Relaxed structures from a DFT study of these cases:
- methoxo(methyl)bis(methylcyclopentadienyl)hafnium adsorbed on a full inhibitor layer of acetic acid (bound by AcOH → C2H3O2* + ½ H2; 7.6 per nm²) on bare Ru(0001)
- the reaction Hf(MeCp)2Me(OMe) → C14H19HfO* + H* (by C-H scission; Hf(MeCp)2Me(OMe) = methoxo(methyl)bis(methylcyclopentadienyl)hafnium) at a full inhibitor layer of acetic acid (bound by AcOH → C2H3O2* + ½ H2; 7.6 per nm²) on bare Ru(0001)
- the reaction [C2H3O2]* + Hf(MeCp)2Me(OMe) → Me* + [C2H3O2]Hf(MeCp)2(OMe)* (Hf(MeCp)2Me(OMe) = methoxo(methyl)bis(methylcyclopentadienyl)hafnium) at a full inhibitor layer of acetic acid (bound by AcOH → C2H3O2* + ½ H2; 7.6 per nm²) on bare Ru(0001)
- the reaction Hf(MeCp)2Me(OMe) → Hf(MeCp)2(OMe)* + Me* (Hf(MeCp)2Me(OMe) = methoxo(methyl)bis(methylcyclopentadienyl)hafnium) at a full inhibitor layer of acetic acid (bound by AcOH → C2H3O2* + ½ H2; 7.6 per nm²) on bare Ru(0001)
- methoxo(methyl)bis(methylcyclopentadienyl)hafnium adsorbed on a full inhibitor layer of acetic acid (bound by AcOH → C2H3O2* + ½ H2; 7.6 per nm²), less one molecule per cell, on bare Ru(0001)
- the reaction Hf(MeCp)2Me(OMe) → C14H19HfO* + H* (by C-H scission; Hf(MeCp)2Me(OMe) = methoxo(methyl)bis(methylcyclopentadienyl)hafnium) at a full inhibitor layer of acetic acid (bound by AcOH → C2H3O2* + ½ H2; 7.6 per nm²), less one molecule per cell, on bare Ru(0001)
- the reaction [C2H3O2]* + Hf(MeCp)2Me(OMe) → Me* + [C2H3O2]Hf(MeCp)2(OMe)* (Hf(MeCp)2Me(OMe) = methoxo(methyl)bis(methylcyclopentadienyl)hafnium) at a full inhibitor layer of acetic acid (bound by AcOH → C2H3O2* + ½ H2; 7.6 per nm²), less one molecule per cell, on bare Ru(0001)
- the reaction Hf(MeCp)2Me(OMe) → Hf(MeCp)2(OMe)* + Me* (Hf(MeCp)2Me(OMe) = methoxo(methyl)bis(methylcyclopentadienyl)hafnium) at a full inhibitor layer of acetic acid (bound by AcOH → C2H3O2* + ½ H2; 7.6 per nm²), less one molecule per cell, on bare Ru(0001)

They can include metastable forms and reference structures, such as a clean host or a free molecule. Learned potentials proposed many of the starting structures, and made any amorphous part.

A slab (C38H56HfO25Ru100), relaxed in r2SCAN+rVV10 with the first 50 atoms held:
220
Lattice="13.485 0 0 -6.7425 11.6784 0 0 0 30" pbc="T T F"
Ru 0 1.557 6
Ru 2.697 1.557 6
Ru 5.394 1.557 6
Ru 8.091 1.557 6
Ru 10.788 1.557 6
Ru -1.349 3.893 6
Ru 1.348 3.893 6
Ru 4.045 3.893 6
Ru 6.742 3.893 6
Ru 9.439 3.893 6
Ru -2.697 6.229 6
Ru 0 6.229 6
Ru 2.697 6.229 6
Ru 5.394 6.229 6
Ru 8.091 6.229 6
Ru -4.046 8.564 6
Ru -1.349 8.564 6
Ru 1.348 8.564 6
Ru 4.045 8.564 6
Ru 6.742 8.564 6
Ru -5.394 10.9 6
Ru -2.697 10.9 6
Ru 0 10.9 6
Ru 2.697 10.9 6
Ru 5.394 10.9 6
Ru 1.348 0.779 8.126
Ru 4.045 0.779 8.126
Ru 6.742 0.779 8.126
Ru 9.439 0.779 8.126
Ru 12.136 0.779 8.126
Ru 0 3.114 8.126
Ru 2.697 3.114 8.126
Ru 5.394 3.114 8.126
Ru 8.091 3.114 8.126
Ru 10.788 3.114 8.126
Ru -1.349 5.45 8.126
Ru 1.348 5.45 8.126
Ru 4.045 5.45 8.126
Ru 6.742 5.45 8.126
Ru 9.439 5.45 8.126
Ru -2.697 7.786 8.126
Ru 0 7.786 8.126
Ru 2.697 7.786 8.126
Ru 5.394 7.786 8.126
Ru 8.091 7.786 8.126
Ru -4.046 10.121 8.126
Ru -1.349 10.121 8.126
Ru 1.348 10.121 8.126
Ru 4.045 10.121 8.126
Ru 6.742 10.121 8.126
Ru 0.004 1.562 10.248
Ru 4.05 3.888 10.247
Ru -2.704 6.23 10.248
Ru 2.688 6.224 10.241
Ru 5.388 6.223 10.247
Ru 1.35 8.565 10.25
Ru 4.044 8.569 10.243
Ru 5.399 10.907 10.25
Ru 2.702 1.552 10.255
Ru 5.402 1.554 10.261
Ru 8.089 1.557 10.261
Ru 10.792 1.561 10.26
Ru -1.348 3.892 10.255
Ru 1.351 3.896 10.253
Ru 6.749 3.894 10.263
Ru 9.441 3.886 10.266
Ru -0.003 6.231 10.251
Ru 8.09 6.223 10.253
Ru -4.044 8.559 10.253
Ru -1.349 8.567 10.257
Ru 6.748 8.566 10.251
Ru -5.402 10.895 10.259
Ru -2.696 10.898 10.26
Ru -0.005 10.901 10.261
Ru 2.697 10.906 10.255
Ru 5.392 7.782 12.235
Ru 1.353 0.75 12.286
Ru 4.074 0.792 12.297
Ru 6.776 0.751 12.312
Ru 9.484 0.795 12.307
Ru 12.142 0.779 12.288
Ru 0.037 3.113 12.293
Ru 2.679 3.119 12.288
Ru 5.395 3.09 12.294
Ru 8.099 3.125 12.31
Ru 10.822 3.14 12.307
Ru -1.37 5.446 12.279
Ru 4.037 5.444 12.269
Ru 9.402 5.444 12.3
Ru 1.335 5.481 12.292
Ru 6.683 5.474 12.305
Ru -2.693 7.795 12.294
Ru 0.023 7.774 12.289
Ru 2.734 7.801 12.279
Ru 8.082 7.786 12.285
Ru -4.065 10.144 12.298
Ru -1.368 10.094 12.308
Ru 1.339 10.134 12.286
Ru 4.045 10.104 12.279
Ru 6.725 10.077 12.304
O 1.399 0.576 14.344
O 12.016 0.758 14.333
O -1.452 5.335 14.33
O 4.097 5.451 14.317
O 0.181 7.638 14.348
O -2.634 7.948 14.342
O 7.946 7.856 14.342
O 1.275 10.253 14.344
O 6.947 0.542 14.385
O 9.769 0.848 14.374
O 4.22 0.944 14.365
O 5.335 2.892 14.355
O 0.26 3.098 14.356
O 2.501 3.14 14.355
O 8.127 3.336 14.372
O 11.006 3.344 14.391
O 9.15 5.339 14.354
O 6.328 5.621 14.416
O 1.297 5.695 14.359
O 3.005 7.927 14.36
O 6.651 9.691 14.39
O -1.487 9.881 14.373
O 4.015 9.922 14.35
O -4.166 10.353 14.383
C 10.906 0.834 14.925
C 4.827 1.892 14.931
C 1.381 3.101 14.931
C -1.941 4.346 14.936
C 8.541 4.39 14.925
C 5.185 5.494 14.941
C 0.793 6.701 14.925
C 7.264 8.728 14.935
C -2.086 8.919 14.93
C 3.534 8.918 14.934
C 0.744 11.228 14.943
C -4.743 11.325 14.942
C 10.953 0.9 16.423
C 4.974 1.832 16.423
C 1.379 3.094 16.433
C -1.867 4.41 16.431
C 8.311 4.526 16.403
C 5.076 5.38 16.438
C 0.918 6.796 16.42
C 7.127 8.561 16.425
C -2.141 8.901 16.43
C 3.623 8.887 16.434
C 0.793 11.177 16.442
C -4.74 11.395 16.442
H 6.328 7.842 16.605
H 2.688 0.505 16.746
H 11.908 1.312 16.745
H 5.974 2.169 16.69
H 7.394 4.01 16.674
H 5.26 4.34 16.701
H -0.82 4.404 16.723
H 8.247 5.583 16.656
H 0.958 7.841 16.718
H -3.09 8.471 16.748
H 4.817 0.819 16.785
H 10.128 1.505 16.799
H 0.51 2.557 16.808
H 2.289 2.644 16.816
H 1.34 4.127 16.781
H -2.304 5.354 16.761
H 4.069 5.641 16.755
H 1.814 6.277 16.754
H 3.682 7.862 16.794
H 8.046 8.15 16.841
H -1.34 8.258 16.8
H 2.723 9.342 16.849
H 4.486 9.457 16.768
H -2.011 9.902 16.837
H 0.525 10.175 16.776
H 1.816 11.387 16.757
H 4.114 11.57 16.828
H -5.737 11.663 16.791
H 6.879 0.23 16.898
H 4.25 2.497 16.897
H 11.117 3.574 16.908
H 5.819 5.989 16.948
H 0.044 6.338 16.887
H 6.862 9.496 16.91
H -4.415 10.457 16.883
H 9.132 4.078 16.962
H 8.231 2.15 17.939
H 9.885 6.219 18.314
C 7.845 2.03 18.94
H 6.033 3.33 18.93
H 7.108 5.817 18.913
H -3.855 7.807 19.034
H -1.234 3.011 19.188
H 10.448 0.944 19.298
H -1.497 4.757 19.297
C -3.612 6.764 19.259
H 2.716 11.16 19.282
C 6.69 2.659 19.464
O 10.357 3.576 19.742
H -2.605 6.748 19.678
C 9.663 0.406 19.832
C -1.753 3.795 19.754
C 7.553 5.793 19.898
C 8.43 1.238 19.956
C 8.877 6.198 20.213
Hf 8.647 3.682 20.653
H 10.049 0.128 20.814
C 6.554 2.258 20.813
H -1.365 3.787 20.78
C 7.632 1.394 21.115
C 6.898 5.435 21.107
H 5.876 5.1 21.196
H 5.779 2.567 21.498
C 9.051 6.014 21.598
H 7.822 0.93 22.07
H -3.518 6.193 22.142
C 7.83 5.546 22.153
H 10.066 2.114 22.511
C 9.543 3.07 22.627
H 10.285 3.811 22.943
H 7.657 5.31 23.191
H 8.839 2.953 23.456

A slab (C38H56HfO25Ru100), relaxed in r2SCAN+rVV10 with the first 50 atoms held:
220
Lattice="13.485 0 0 -6.7425 11.6784 0 0 0 30" pbc="T T F"
Ru 0 1.557 6
Ru 2.697 1.557 6
Ru 5.394 1.557 6
Ru 8.091 1.557 6
Ru 10.788 1.557 6
Ru -1.349 3.893 6
Ru 1.348 3.893 6
Ru 4.045 3.893 6
Ru 6.742 3.893 6
Ru 9.439 3.893 6
Ru -2.697 6.229 6
Ru 0 6.229 6
Ru 2.697 6.229 6
Ru 5.394 6.229 6
Ru 8.091 6.229 6
Ru -4.046 8.564 6
Ru -1.349 8.564 6
Ru 1.348 8.564 6
Ru 4.045 8.564 6
Ru 6.742 8.564 6
Ru -5.394 10.9 6
Ru -2.697 10.9 6
Ru 0 10.9 6
Ru 2.697 10.9 6
Ru 5.394 10.9 6
Ru 1.348 0.779 8.126
Ru 4.045 0.779 8.126
Ru 6.742 0.779 8.126
Ru 9.439 0.779 8.126
Ru 12.136 0.779 8.126
Ru 0 3.114 8.126
Ru 2.697 3.114 8.126
Ru 5.394 3.114 8.126
Ru 8.091 3.114 8.126
Ru 10.788 3.114 8.126
Ru -1.349 5.45 8.126
Ru 1.348 5.45 8.126
Ru 4.045 5.45 8.126
Ru 6.742 5.45 8.126
Ru 9.439 5.45 8.126
Ru -2.697 7.786 8.126
Ru 0 7.786 8.126
Ru 2.697 7.786 8.126
Ru 5.394 7.786 8.126
Ru 8.091 7.786 8.126
Ru -4.046 10.121 8.126
Ru -1.349 10.121 8.126
Ru 1.348 10.121 8.126
Ru 4.045 10.121 8.126
Ru 6.742 10.121 8.126
Ru 0.003 1.562 10.249
Ru 4.05 3.889 10.246
Ru 2.687 6.224 10.24
Ru 5.389 6.224 10.246
Ru 1.349 8.566 10.249
Ru 4.045 8.569 10.241
Ru 6.747 8.567 10.25
Ru 2.702 1.551 10.255
Ru 5.399 1.555 10.258
Ru 8.089 1.556 10.252
Ru 10.793 1.56 10.259
Ru -1.348 3.892 10.255
Ru 1.351 3.896 10.252
Ru 6.747 3.895 10.258
Ru 9.444 3.888 10.264
Ru -2.705 6.23 10.25
Ru -0.004 6.231 10.25
Ru 8.092 6.221 10.253
Ru -4.044 8.558 10.254
Ru -1.35 8.567 10.256
Ru -5.403 10.895 10.26
Ru -2.696 10.898 10.259
Ru -0.004 10.898 10.258
Ru 2.696 10.903 10.255
Ru 5.4 10.908 10.251
Ru 5.392 7.781 12.232
Ru 1.353 0.75 12.284
Ru 4.076 0.793 12.3
Ru 6.777 0.752 12.297
Ru 9.484 0.795 12.299
Ru 12.142 0.779 12.293
Ru 0.038 3.113 12.293
Ru 2.68 3.119 12.286
Ru 5.395 3.09 12.291
Ru 8.099 3.121 12.293
Ru 10.824 3.14 12.307
Ru -1.371 5.448 12.279
Ru 4.037 5.446 12.267
Ru 9.399 5.441 12.307
Ru 1.334 5.481 12.292
Ru 6.683 5.471 12.305
Ru -2.693 7.797 12.297
Ru 0.023 7.775 12.286
Ru 2.733 7.801 12.275
Ru 8.082 7.784 12.279
Ru -4.064 10.145 12.299
Ru -1.367 10.096 12.303
Ru 1.338 10.135 12.294
Ru 4.046 10.103 12.278
Ru 6.726 10.074 12.308
O 1.398 0.581 14.339
O 12.005 0.75 14.347
O 8.132 3.29 14.34
O -1.452 5.34 14.328
O 4.101 5.448 14.315
O 0.185 7.645 14.343
O 7.961 7.841 14.326
O 3.007 7.92 14.35
O 4.024 9.911 14.349
O 6.949 0.569 14.353
O 9.759 0.842 14.362
O 4.227 0.949 14.374
O 5.339 2.897 14.354
O 0.268 3.1 14.357
O 2.508 3.144 14.352
O 11.018 3.342 14.394
O 9.139 5.303 14.376
O 6.334 5.593 14.421
O 1.298 5.7 14.361
O -2.626 7.96 14.353
O 6.663 9.673 14.4
O -1.48 9.895 14.361
O 1.278 10.279 14.37
O -4.165 10.359 14.388
C 10.889 0.809 14.926
C 4.832 1.901 14.938
C 1.39 3.104 14.93
C -1.921 4.342 14.936
C 8.551 4.327 14.922
C 5.19 5.458 14.941
C 0.798 6.71 14.924
C 7.299 8.718 14.935
C -2.067 8.931 14.93
C 3.563 8.895 14.926
C -4.747 11.331 14.944
C 0.758 11.276 14.938
C 10.892 0.834 16.428
C 4.975 1.857 16.433
C 1.394 3.096 16.432
C -1.808 4.392 16.429
C 8.341 4.379 16.407
C 5.081 5.318 16.437
C 0.931 6.824 16.416
C 7.248 8.56 16.429
C 3.723 8.815 16.419
C -2.073 8.934 16.43
C 0.767 11.319 16.438
C -4.763 11.406 16.442
H 6.008 2.086 16.692
H 7.613 3.623 16.69
H -0.755 4.456 16.688
H 4.039 5.166 16.713
H 7.997 5.374 16.685
H 6.636 7.687 16.655
H 3.755 7.777 16.743
H 1.034 7.872 16.69
H 4.621 9.346 16.724
H 2.611 0.558 16.752
H 7.849 0.621 16.773
H 4.711 0.877 16.82
H 11.888 1.065 16.801
H 10.169 1.573 16.775
H 0.536 2.543 16.812
H 2.316 2.669 16.812
H 1.333 4.129 16.78
H 5.676 4.469 16.76
H -2.294 5.297 16.796
H 1.793 6.26 16.766
H -2.84 8.266 16.814
H 8.248 8.352 16.808
H -1.097 8.592 16.778
H -2.228 9.946 16.802
H 1.405 10.543 16.849
H -0.249 11.166 16.799
H 3.84 11.536 16.801
H -5.779 11.62 16.775
H 4.338 2.615 16.889
H 11.252 3.514 16.903
H 9.272 4.177 16.935
H 5.468 6.203 16.943
H 0.027 6.437 16.891
H 2.866 9.288 16.9
H 6.828 9.433 16.92
H -4.398 10.492 16.897
H 9.648 6.461 17.916
H 8.969 2.258 18.811
H 6.946 4.027 18.832
C 9.405 6.719 18.937
H 11.724 2.452 19.047
H 7.193 6.45 18.998
H -1.301 6.566 19.009
H -0.563 3.758 19.057
H -1.433 8.284 19.402
C 8.109 6.707 19.509
C -1.392 3.313 19.621
C 8.491 2.67 19.69
C 7.44 3.617 19.699
C -1.679 7.276 19.747
O -2.394 4.25 19.836
C -3.151 7.116 19.93
H 10.472 1.037 20.627
H -0.995 2.939 20.572
Hf 9.415 4.84 20.601
H -1.143 7.103 20.682
C 8.232 7.074 20.865
C 8.851 2.379 21.025
C 7.135 3.909 21.05
C -3.882 7.319 21.123
H 6.377 4.595 21.396
C 9.893 1.407 21.472
H 7.43 7.139 21.585
C 8.011 3.158 21.863
H 9.434 0.545 21.963
H -3.462 7.608 22.073
H 10.588 1.852 22.187
C 10.232 4.915 22.704
H -2.343 5.524 22.725
H 8.044 3.171 22.941
H 10.505 3.919 23.068
H 9.543 5.344 23.44

A slab (C36H53HfO23Ru100), relaxed in r2SCAN+rVV10 with the first 50 atoms held:
213
Lattice="13.485 0 0 -6.7425 11.6784 0 0 0 30" pbc="T T F"
Ru 0 1.557 6
Ru 2.697 1.557 6
Ru 5.394 1.557 6
Ru 8.091 1.557 6
Ru 10.788 1.557 6
Ru -1.349 3.893 6
Ru 1.348 3.893 6
Ru 4.045 3.893 6
Ru 6.742 3.893 6
Ru 9.439 3.893 6
Ru -2.697 6.229 6
Ru 0 6.229 6
Ru 2.697 6.229 6
Ru 5.394 6.229 6
Ru 8.091 6.229 6
Ru -4.046 8.564 6
Ru -1.349 8.564 6
Ru 1.348 8.564 6
Ru 4.045 8.564 6
Ru 6.742 8.564 6
Ru -5.394 10.9 6
Ru -2.697 10.9 6
Ru 0 10.9 6
Ru 2.697 10.9 6
Ru 5.394 10.9 6
Ru 1.348 0.779 8.126
Ru 4.045 0.779 8.126
Ru 6.742 0.779 8.126
Ru 9.439 0.779 8.126
Ru 12.136 0.779 8.126
Ru 0 3.114 8.126
Ru 2.697 3.114 8.126
Ru 5.394 3.114 8.126
Ru 8.091 3.114 8.126
Ru 10.788 3.114 8.126
Ru -1.349 5.45 8.126
Ru 1.348 5.45 8.126
Ru 4.045 5.45 8.126
Ru 6.742 5.45 8.126
Ru 9.439 5.45 8.126
Ru -2.697 7.786 8.126
Ru 0 7.786 8.126
Ru 2.697 7.786 8.126
Ru 5.394 7.786 8.126
Ru 8.091 7.786 8.126
Ru -4.046 10.121 8.126
Ru -1.349 10.121 8.126
Ru 1.348 10.121 8.126
Ru 4.045 10.121 8.126
Ru 6.742 10.121 8.126
Ru 0.003 1.562 10.247
Ru 2.69 6.226 10.249
Ru 5.389 6.225 10.248
Ru -4.046 8.557 10.248
Ru 4.048 8.565 10.243
Ru 6.746 8.562 10.243
Ru -5.394 10.898 10.244
Ru 5.396 10.907 10.241
Ru 2.702 1.554 10.255
Ru 5.4 1.553 10.261
Ru 8.09 1.556 10.26
Ru 10.79 1.561 10.262
Ru -1.349 3.892 10.258
Ru 1.352 3.897 10.255
Ru 4.053 3.889 10.253
Ru 6.747 3.895 10.264
Ru 9.438 3.889 10.27
Ru -2.704 6.227 10.251
Ru -0.003 6.23 10.254
Ru 8.087 6.227 10.256
Ru -1.35 8.565 10.258
Ru 1.352 8.567 10.255
Ru -2.699 10.894 10.258
Ru -0.003 10.898 10.262
Ru 2.699 10.902 10.259
Ru 5.43 7.802 12.246
Ru 6.73 10.087 12.249
Ru 1.351 0.738 12.283
Ru 6.772 0.748 12.305
Ru 4.063 0.781 12.299
Ru 9.483 0.791 12.308
Ru 12.14 0.776 12.289
Ru 0.035 3.11 12.295
Ru 2.678 3.119 12.291
Ru 5.392 3.08 12.306
Ru 8.096 3.126 12.31
Ru 10.818 3.142 12.313
Ru -1.371 5.445 12.283
Ru 4.046 5.449 12.282
Ru 1.338 5.48 12.3
Ru 6.688 5.489 12.316
Ru 9.393 5.453 12.312
Ru -2.706 7.79 12.294
Ru 0.026 7.774 12.291
Ru 2.741 7.806 12.29
Ru 8.064 7.796 12.272
Ru -4.095 10.112 12.296
Ru -1.377 10.094 12.306
Ru 1.343 10.133 12.301
Ru 4.076 10.094 12.287
O 1.315 0.477 14.346
O 12.008 0.743 14.349
O -1.448 5.334 14.335
O 4.136 5.461 14.333
O 0.182 7.638 14.347
O -2.645 7.932 14.348
O 6.93 0.551 14.361
O 9.762 0.826 14.374
O 4.169 0.907 14.365
O 5.3 2.851 14.372
O 0.251 3.071 14.36
O 2.489 3.114 14.355
O 8.135 3.327 14.358
O 11.008 3.346 14.406
O 9.125 5.348 14.386
O 6.369 5.628 14.415
O 1.301 5.695 14.371
O 3.014 7.949 14.376
O -1.523 9.883 14.367
O 4.189 9.856 14.367
O -4.401 10.163 14.383
O 1.292 10.277 14.379
C 10.893 0.802 14.935
C 4.756 1.865 14.941
C 1.372 3.041 14.932
C -1.919 4.34 14.946
C 8.558 4.361 14.943
C 0.79 6.7 14.932
C -2.059 8.886 14.928
C 3.648 8.874 14.947
C -5.006 11.125 14.934
C 0.746 11.262 14.946
C 5.229 5.506 14.952
C 10.907 0.825 16.436
C 4.813 1.831 16.441
C 1.392 2.902 16.428
C -1.809 4.4 16.442
C 8.403 4.377 16.436
C 5.156 5.416 16.448
C 0.9 6.814 16.426
C -2 8.844 16.425
C 3.824 8.799 16.439
C -5.305 11.005 16.401
C 0.741 11.306 16.446
H -5.674 10.001 16.61
H 0.692 0.066 16.685
H 2.065 2.089 16.695
H 7.432 3.963 16.693
H 5.398 4.394 16.734
H -0.774 4.606 16.705
H 1.204 7.83 16.677
H 4.795 9.216 16.708
H 7.947 0.558 16.776
H 4.469 0.867 16.813
H 11.894 1.104 16.801
H 10.152 1.519 16.803
H 5.838 2.014 16.765
H 4.178 2.622 16.843
H 0.396 2.694 16.811
H -2.422 5.23 16.8
H 8.508 5.384 16.839
H 4.145 5.634 16.786
H 1.62 6.099 16.817
H 3.731 7.776 16.791
H -2.323 7.871 16.788
H -0.983 9.052 16.754
H -2.653 9.622 16.826
H -0.291 11.299 16.795
H 3.915 11.509 16.809
H 11.356 3.474 16.912
H 9.16 3.728 16.876
H 1.779 3.821 16.874
H 5.885 6.07 16.919
H -0.078 6.64 16.877
H 3.056 9.404 16.925
H 1.27 10.453 16.867
H -4.4 11.153 16.995
H -4.417 8.337 17.458
H 6.43 8.04 17.72
C 8.572 7.837 18.275
H 5.878 10.736 18.282
C 7.174 7.682 18.414
H 1.164 0.937 18.812
H -2.313 10.588 18.875
H -2.342 6.371 19.081
H 3.505 0.39 19.2
C 9.207 7.244 19.391
H -2.312 8.11 19.374
C 5.974 10.637 19.353
C 6.933 6.97 19.614
C -2.973 11.081 19.601
H 0.003 1.922 19.698
C -2.809 7.179 19.653
C 0.685 1.071 19.782
H 4.723 8.848 19.803
O -4.104 10.32 19.854
H 5.97 6.69 20.011
C 8.184 6.713 20.216
Hf 7.842 9.239 20.248
C 5.347 9.652 20.162
C 6.687 11.524 20.203
H 1.456 1.333 20.507
H -2.403 11.235 20.524
H -2.608 6.992 20.708
H 8.342 6.209 21.157
C 5.726 9.883 21.495
C 6.555 11.037 21.516
H -4.015 8.245 22.333
C -4.992 8.739 22.349
H 5.449 9.289 22.352
H -6.467 11.467 22.392
H 7.812 8.085 22.904
H -4.881 9.656 22.936

A slab (C36H53HfO23Ru100), relaxed in r2SCAN+rVV10 with the first 50 atoms held:
213
Lattice="13.485 0 0 -6.7425 11.6784 0 0 0 30" pbc="T T F"
Ru 0 1.557 6
Ru 2.697 1.557 6
Ru 5.394 1.557 6
Ru 8.091 1.557 6
Ru 10.788 1.557 6
Ru -1.349 3.893 6
Ru 1.348 3.893 6
Ru 4.045 3.893 6
Ru 6.742 3.893 6
Ru 9.439 3.893 6
Ru -2.697 6.229 6
Ru 0 6.229 6
Ru 2.697 6.229 6
Ru 5.394 6.229 6
Ru 8.091 6.229 6
Ru -4.046 8.564 6
Ru -1.349 8.564 6
Ru 1.348 8.564 6
Ru 4.045 8.564 6
Ru 6.742 8.564 6
Ru -5.394 10.9 6
Ru -2.697 10.9 6
Ru 0 10.9 6
Ru 2.697 10.9 6
Ru 5.394 10.9 6
Ru 1.348 0.779 8.126
Ru 4.045 0.779 8.126
Ru 6.742 0.779 8.126
Ru 9.439 0.779 8.126
Ru 12.136 0.779 8.126
Ru 0 3.114 8.126
Ru 2.697 3.114 8.126
Ru 5.394 3.114 8.126
Ru 8.091 3.114 8.126
Ru 10.788 3.114 8.126
Ru -1.349 5.45 8.126
Ru 1.348 5.45 8.126
Ru 4.045 5.45 8.126
Ru 6.742 5.45 8.126
Ru 9.439 5.45 8.126
Ru -2.697 7.786 8.126
Ru 0 7.786 8.126
Ru 2.697 7.786 8.126
Ru 5.394 7.786 8.126
Ru 8.091 7.786 8.126
Ru -4.046 10.121 8.126
Ru -1.349 10.121 8.126
Ru 1.348 10.121 8.126
Ru 4.045 10.121 8.126
Ru 6.742 10.121 8.126
Ru -4.05 8.558 10.242
Ru 4.049 8.568 10.246
Ru 6.741 8.559 10.242
Ru -5.399 10.899 10.25
Ru -2.694 10.9 10.246
Ru 0.008 1.559 10.258
Ru 2.702 1.556 10.256
Ru 5.399 1.552 10.26
Ru 8.089 1.557 10.261
Ru 10.791 1.563 10.263
Ru -1.348 3.89 10.26
Ru 1.35 3.899 10.259
Ru 4.05 3.891 10.253
Ru 6.748 3.894 10.261
Ru 9.439 3.89 10.271
Ru -2.703 6.227 10.252
Ru -0.003 6.232 10.256
Ru 2.688 6.225 10.25
Ru 5.387 6.224 10.25
Ru 8.09 6.225 10.253
Ru -1.348 8.565 10.257
Ru 1.35 8.567 10.256
Ru -0.002 10.897 10.265
Ru 2.699 10.904 10.259
Ru 5.401 10.904 10.252
Ru 5.415 7.79 12.246
Ru -4.055 10.107 12.242
Ru 1.36 0.729 12.295
Ru 6.77 0.75 12.308
Ru 4.058 0.78 12.301
Ru 9.479 0.793 12.306
Ru 12.132 0.783 12.295
Ru 0.035 3.108 12.301
Ru 2.676 3.121 12.293
Ru 5.393 3.084 12.3
Ru 8.094 3.127 12.309
Ru 10.818 3.142 12.315
Ru -1.371 5.444 12.282
Ru 4.044 5.45 12.283
Ru 1.334 5.485 12.307
Ru 6.691 5.486 12.306
Ru 9.395 5.455 12.313
Ru -2.717 7.795 12.29
Ru 0.018 7.778 12.293
Ru 2.737 7.805 12.29
Ru 8.084 7.791 12.263
Ru -1.384 10.098 12.31
Ru 1.342 10.134 12.3
Ru 4.065 10.099 12.285
Ru 6.767 10.1 12.293
O -1.457 5.341 14.334
O 4.146 5.47 14.338
O 0.136 7.646 14.348
O 1.379 0.399 14.37
O 6.917 0.55 14.365
O 9.741 0.836 14.372
O 11.986 0.766 14.361
O 4.174 0.929 14.364
O 5.303 2.875 14.359
O 0.253 3.051 14.373
O 2.49 3.122 14.355
O 8.127 3.334 14.358
O 11.004 3.351 14.41
O 9.123 5.352 14.389
O 1.279 5.715 14.381
O 6.377 5.684 14.398
O 2.999 7.95 14.38
O -2.762 7.981 14.357
O -1.61 9.911 14.393
O 4.133 9.881 14.352
O 7.041 10.106 14.373
O 1.262 10.267 14.377
C 10.867 0.826 14.94
C 4.75 1.895 14.933
C 1.378 3.037 14.94
C -1.927 4.348 14.948
C 8.552 4.367 14.943
C 5.241 5.561 14.947
C 0.747 6.712 14.938
C -2.178 8.931 14.95
C 3.611 8.896 14.94
C -5.877 11.08 14.946
C 0.71 11.248 14.947
C 10.87 0.868 16.441
C 4.791 1.891 16.434
C 1.413 2.899 16.436
C -1.816 4.415 16.444
C 8.389 4.385 16.436
C 5.185 5.531 16.446
C 0.83 6.832 16.433
C 3.783 8.854 16.434
C -5.788 11.039 16.443
C 0.669 11.26 16.448
C -2.205 8.902 16.451
H 2.041 2.045 16.688
H 7.425 3.954 16.691
H -0.778 4.611 16.704
H 1.191 7.829 16.679
H 4.777 9.229 16.679
H 0.299 0.134 16.847
H 7.958 0.452 16.813
H 4.389 0.958 16.824
H 11.826 1.235 16.81
H 10.058 1.502 16.794
H 5.822 2.024 16.763
H 4.199 2.726 16.808
H 0.414 2.753 16.838
H 5.44 4.525 16.776
H -2.415 5.258 16.794
H 8.475 5.394 16.835
H 4.176 5.757 16.785
H 3.644 7.847 16.817
H -2.514 7.917 16.794
H -1.221 9.15 16.846
H -2.916 9.646 16.82
H 7.39 10.068 16.823
H -4.769 11.264 16.766
H -0.368 11.353 16.769
H 3.965 11.538 16.824
H 11.336 3.499 16.921
H 1.866 3.793 16.871
H 9.157 3.752 16.883
H 1.493 6.078 16.851
H 5.913 6.216 16.879
H -0.169 6.728 16.859
H 3.047 9.513 16.898
H 1.097 10.348 16.859
H 8.642 8.123 17.525
H 6.045 8.174 18.201
C 8.222 7.774 18.458
H 5.67 10.657 18.582
H -2.253 11.027 18.593
C 6.854 7.813 18.817
H -2.764 6.118 19.036
H 3.232 0.496 19.091
H 0.905 0.708 19.13
H -2.513 7.862 19.187
C -2.977 11.259 19.384
C 8.955 7.228 19.54
C -3.053 7.01 19.601
O -3.845 10.193 19.581
C 6.085 10.857 19.558
C 0.371 0.106 19.852
C 6.73 7.278 20.121
Hf 8 9.461 20.318
H -2.411 11.476 20.299
H -2.724 6.868 20.631
C 8.024 6.928 20.564
H 5.815 7.167 20.682
C 5.672 10.27 20.779
H 4.896 9.53 20.897
C 0.614 0.087 21.244
H 2.55 1 21.489
H 8.273 6.507 21.526
C 6.463 10.82 21.81
C 1.584 0.943 21.991
H 1.202 1.963 22.083
H -3.731 8.474 22.289
C -4.622 9.106 22.37
H -4.306 10.049 22.826
H 6.411 10.567 22.858
H 1.749 0.56 22.998
H 8.186 8.617 23.078
